Orthorhombic Y2PCl2F from first principles

This crystal was derived from Y2PCl3 (P4/mmm; itself a randomly generated crystal) by replacing 33.3% of the Cl by Br in an ordered pattern, then replacing Br by F.

Method
PBEsol: plane-wave DFT (VASP), gave the structure
PET-MAD-S 1.6: machine-learned potential, relaxed for itself

Computing times, on virtual CPUs of a shared server
Method | k-points | One run
PBEsol (VASP) | 7×7×7 | 2.9 min on 4 CPUs
PET-MAD-S 1.6 | n/a | under 1 s on 1 CPU
One run is the wall time to compute the 6-atom cell from scratch, at fixed geometry with those k-points, plus any analysis of its bands, orbitals and charges, which differs between methods.

A machine-learned potential finds that this structure, once disturbed, distorts and gains at least 96 meV per atom. The density of states is a broadened average over interpolated bands, and can be 20% or more from the value at the Fermi level itself. The formation energy's elemental references include orthorhombic P.

Structure
Orthorhombic, Pmmm (No. 47), with a = 4.883 Å, b = 5.467 Å, c = 5.479 Å
P 1g (0, 1/2, 1/2)
F 1d (1/2, 0, 1/2)
Cl 1a (0, 0, 0), 1f (1/2, 1/2, 0)
Y 1e (0, 1/2, 0), 1c (0, 0, 1/2)

Stability
At 0 K, PET-MAD-S 1.6 finds it unstable, with imaginary vibration at the zone centre (down to 205i cm⁻¹).

Properties
Method | Formation energy (eV/atom) | Volume per atom (Å³) | Bulk modulus (GPa) | Density of states at E_F (states/eV per atom)
PBEsol | −2.052 | 24.38 | n/a | 0.21
PET-MAD-S 1.6 | −2.354 | 25.34 | 63 | n/a

It has no band gap in PBEsol, and the states at the Fermi level are mainly P p and Y d.